Relaxed structures: Al0.8125Ga0.1875As0.3125P0.6875/Zn0.875Mg0.125Se on GaAs0.6875P0.3125(110)

Each layer is strained to the substrate's lattice, and an alloy is one quasirandom cell.

Bulk Zn0.875Mg0.125Se, strained in its (110) plane (2 Mg, 16 Se and 14 Zn atoms), relaxed in r2SCAN+rVV10:
32
Lattice="7.897 0 0 0 11.168 0 0 0 8.1568" pbc="T T T"
Zn 0.011 0.042 1.037
Zn 3.933 0.039 1.042
Se 1.966 4.172 1.022
Se 5.929 4.186 1.02
Zn 0.008 5.586 1.027
Zn 3.938 5.583 1.029
Se 1.972 9.756 1.023
Se 5.921 9.81 1.075
Se 3.942 1.449 3.011
Zn 1.964 2.835 3.046
Zn 5.935 2.832 3.047
Se 0.001 6.941 3.05
Zn 1.964 8.373 3.047
Zn 5.933 8.369 3.034
Se 0.009 1.402 3.063
Se 3.948 6.956 3.056
Se 5.98 9.752 5.026
Zn 0.023 0.027 5.085
Mg 3.945 0.034 5.095
Se 1.972 4.155 5.093
Se 5.921 4.168 5.098
Zn 0.008 5.58 5.085
Zn 3.937 5.583 5.086
Se 1.931 9.696 5.103
Se 0 1.378 7.136
Zn 1.962 2.822 7.149
Se 0.04 6.897 7.14
Se 3.9 6.91 7.138
Mg 5.927 8.398 7.138
Se 3.949 1.428 7.201
Zn 5.934 2.826 7.151
Zn 1.96 8.367 7.156

A superlattice of the two layers (26 Al, 10 As, 6 Ga, 4 Mg, 22 P, 32 Se and 28 Zn atoms), relaxed in r2SCAN:
128
Lattice="7.897 0 0 0 11.168 0 0 0 31.8285" pbc="T T T"
As 1.971 4.218 1.006
As 5.926 4.234 0.965
Al 3.939 5.62 1.034
P 1.974 9.832 0.993
Al 0.003 11.154 1.043
Al 0.008 5.621 1.074
P 5.922 9.869 1.063
Al 3.944 11.157 1.094
P 0.014 1.444 2.904
Al 5.924 2.767 2.905
P 0.005 7.091 2.932
P 3.943 7.092 2.887
Al 1.974 8.448 2.917
Al 5.922 8.448 2.946
P 3.934 1.442 2.962
Al 1.972 2.81 2.98
Ga 7.895 0.011 4.799
As 5.921 4.256 4.837
Ga 3.909 5.66 4.789
P 1.976 9.839 4.847
Al 3.949 0.033 4.874
P 1.974 4.268 4.856
Ga 0.037 5.678 4.861
P 5.921 9.838 4.869
As 0.009 1.44 6.784
P 3.938 1.432 6.797
Al 5.877 2.815 6.798
Al 2.019 2.855 6.763
P 0.007 7.084 6.793
As 3.944 7.088 6.779
Al 1.931 8.486 6.795
Al 5.968 8.478 6.802
Al 3.942 0.044 8.737
Al 0.003 5.712 8.735
Al 0.007 0.017 8.776
As 1.971 4.257 8.762
As 5.927 4.257 8.762
Al 3.947 5.685 8.777
P 1.976 9.841 8.751
P 5.922 9.843 8.756
P 0.009 1.429 10.678
P 3.94 1.429 10.673
Al 1.97 2.8 10.725
Al 5.928 2.763 10.691
P 0.007 7.089 10.67
P 3.942 7.092 10.674
Al 1.976 8.447 10.679
Al 5.921 8.439 10.683
Ga 0.001 0.023 12.581
Al 3.949 0.045 12.602
P 1.974 4.262 12.606
As 5.923 4.259 12.621
Ga 0.041 5.674 12.59
Ga 3.907 5.654 12.56
P 1.977 9.847 12.609
P 5.921 9.848 12.6
P 3.938 1.446 14.511
Al 2.014 2.82 14.487
Al 5.882 2.778 14.549
P 0.009 7.053 14.518
Al 1.935 8.41 14.489
Al 5.965 8.395 14.463
As 0.011 1.437 14.566
As 3.943 7.047 14.554
Zn 3.941 0.06 16.374
Zn 0.001 5.664 16.379
Zn 0.007 0.026 16.501
Se 1.965 4.161 16.521
Zn 3.949 5.627 16.484
Se 5.919 9.723 16.512
Se 5.934 4.156 16.557
Se 1.979 9.717 16.556
Se 3.948 1.362 18.456
Zn 1.965 2.749 18.532
Se 7.896 6.859 18.536
Zn 5.933 8.292 18.512
Se 0.007 1.317 18.587
Zn 5.938 2.747 18.568
Se 3.949 6.884 18.591
Zn 1.963 8.286 18.567
Se 5.964 9.686 20.503
Se 1.974 4.076 20.584
Se 5.921 4.096 20.608
Zn 0.009 5.51 20.583
Zn 3.937 5.511 20.609
Se 1.931 9.633 20.606
Zn 0.014 11.116 20.605
Mg 3.934 11.151 20.564
Zn 1.961 2.744 22.645
Se 0.042 6.831 22.64
Mg 5.93 8.331 22.627
Se 3.948 1.347 22.694
Se 7.896 1.3 22.652
Zn 5.935 2.747 22.654
Se 3.903 6.846 22.652
Zn 1.964 8.301 22.656
Se 1.966 4.102 24.677
Se 5.93 4.12 24.674
Zn 0.011 5.523 24.693
Zn 3.937 5.517 24.697
Se 1.974 9.68 24.691
Se 5.921 9.73 24.733
Zn 0.012 11.128 24.707
Zn 3.934 11.132 24.7
Se 0.008 1.332 26.73
Se 3.944 1.381 26.673
Zn 1.963 2.77 26.707
Zn 5.937 2.767 26.699
Se 0.001 6.871 26.729
Se 3.946 6.885 26.729
Zn 1.965 8.305 26.726
Zn 5.93 8.301 26.704
Se 5.962 9.68 28.699
Zn 0.017 11.105 28.739
Se 1.974 4.075 28.766
Se 5.923 4.098 28.751
Zn 0.012 5.508 28.772
Zn 3.936 5.506 28.756
Se 1.932 9.624 28.776
Mg 3.931 11.142 28.761
Se 7.894 1.308 30.796
Se 0.058 6.888 30.823
Se 3.893 6.902 30.792
Se 3.95 1.355 30.896
Zn 1.958 2.817 30.89
Zn 5.937 2.828 30.858
Zn 1.967 8.448 30.947
Mg 5.932 8.415 30.879
